Relaxed crystal structures

NaBaAlTeO6 (F-43m), relaxed in r2SCAN:
{"group": "F-43m", "cell": {"a": 7.759}, "sites": [["Te", "4a", 0, 0, 0], ["Al", "4b", 0.5, 0.5, 0.5], ["Na", "4c", 0.25, 0.25, 0.25], ["Ba", "4d", 0.75, 0.75, 0.75], ["O", "24f", 0.2489, 0, 0]]}

NaBaAlTeO6 (P4/nmm), relaxed in r2SCAN:
{"group": "P4/nmm", "origin": 2, "cell": {"a": 5.333, "c": 8.569}, "sites": [["Na", "2a", 0.75, 0.25, 0], ["Ba", "2b", 0.75, 0.25, 0.5], ["Te", "2c", 0.25, 0.25, 0.2326], ["Al", "2c", 0.25, 0.25, 0.8043], ["O", "2c", 0.25, 0.25, 1.0121], ["O", "2c", 0.25, 0.25, 0.4551], ["O", "8j", 0.5057, 0.5057, 0.2377]]}

NaBaTaVO6 (P4/nmm), relaxed in r2SCAN:
{"group": "P4/nmm", "origin": 2, "cell": {"a": 5.538, "c": 7.957}, "sites": [["Na", "2a", 0.75, 0.25, 0], ["Ba", "2b", 0.75, 0.25, 0.5], ["Ta", "2c", 0.25, 0.25, 0.239], ["V", "2c", 0.25, 0.25, 0.7652], ["O", "2c", 0.25, 0.25, 0.9949], ["O", "2c", 0.25, 0.25, 0.4943], ["O", "8j", 0.5044, 0.5044, 0.2439]]}

NaBaGeTaO6 (F-43m), relaxed in r2SCAN:
{"group": "F-43m", "cell": {"a": 7.814}, "sites": [["Ta", "4a", 0, 0, 0], ["Ge", "4b", 0.5, 0.5, 0.5], ["Na", "4c", 0.25, 0.25, 0.25], ["Ba", "4d", 0.75, 0.75, 0.75], ["O", "24f", 0.2548, 0, 0]]}

NaBaAlWO6 (P4/nmm), relaxed in r2SCAN:
{"group": "P4/nmm", "origin": 2, "cell": {"a": 5.463, "c": 7.765}, "sites": [["Na", "2a", 0.75, 0.25, 0], ["Ba", "2b", 0.75, 0.25, 0.5], ["W", "2c", 0.25, 0.25, 0.2306], ["Al", "2c", 0.25, 0.25, 0.7539], ["O", "2c", 0.25, 0.25, 0.995], ["O", "2c", 0.25, 0.25, 0.4981], ["O", "8j", 0.4987, 0.4987, 0.2432]]}

NaBaMnRuO6 (F-43m), relaxed in r2SCAN:
{"group": "F-43m", "cell": {"a": 7.719}, "sites": [["Ru", "4a", 0, 0, 0], ["Mn", "4b", 0.5, 0.5, 0.5], ["Na", "4c", 0.25, 0.25, 0.25], ["Ba", "4d", 0.75, 0.75, 0.75], ["O", "24f", 0.253, 0, 0]]}

NaBaAlWO6 (P42/mmc), relaxed in r2SCAN:
{"group": "P4_2/mmc", "cell": {"a": 5.467, "c": 7.777}, "sites": [["W", "2c", 0, 0.5, 0], ["Al", "2d", 0, 0.5, 0.5], ["Na", "2e", 0, 0, 0.25], ["Ba", "2f", 0.5, 0.5, 0.25], ["O", "4i", 0, 0.5, 0.2484], ["O", "8q", 0.2489, 0.2501, 0]]}

NaBaAlWO6 (P63mc), relaxed in r2SCAN:
{"group": "P6_3mc", "cell": {"a": 5.601, "c": 9.35}, "sites": [["Na", "2a", 0, 0, 0], ["Ba", "2b", "1/3", "2/3", 0.3351], ["W", "2b", "1/3", "2/3", 0.7005], ["Al", "2b", "1/3", "2/3", 0.9841], ["O", "6c", 0.4999, 0.5001, 0.0908], ["O", "6c", 0.814, 0.186, 0.341]]}

NaBaAlWO6 (P1), relaxed in r2SCAN:
{"group": "P1", "cell": {"a": 5.637, "b": 5.679, "c": 9.952, "alpha": 84.55, "beta": 78.64, "gamma": 60.48}, "sites": [["Na", "1a", 0, 0, 0], ["Na", "1a", 0.2008, 0.3506, 0.3901], ["Ba", "1a", 0.603, 0.6665, 0.2093], ["Ba", "1a", 0.7717, 0.6487, 0.7658], ["Al", "1a", 0.1533, 0.9776, 0.6104], ["Al", "1a", 0.5059, 0.3247, 0.6149], ["W", "1a", 0.3122, 0.3291, 0.0613], ["W", "1a", 0.8863, 0.9926, 0.334], ["O", "1a", 0.0333, 0.5686, 0.9792], ["O", "1a", 0.0877, 0.226, 0.2033], ["O", "1a", 0.1285, 0.702, 0.2085], ["O", "1a", 0.164, 0.9496, 0.4312], ["O", "1a", 0.2681, 0.204, 0.6344], ["O", "1a", 0.3331, 0.6563, 0.6775], ["O", "1a", 0.4365, 0.0277, 0.9675], ["O", "1a", 0.574, 0.4266, 0.9915], ["O", "1a", 0.6201, 0.1302, 0.2104], ["O", "1a", 0.6255, 0.322, 0.4336], ["O", "1a", 0.7835, 0.783, 0.4427], ["O", "1a", 0.8029, 0.1268, 0.6879]]}
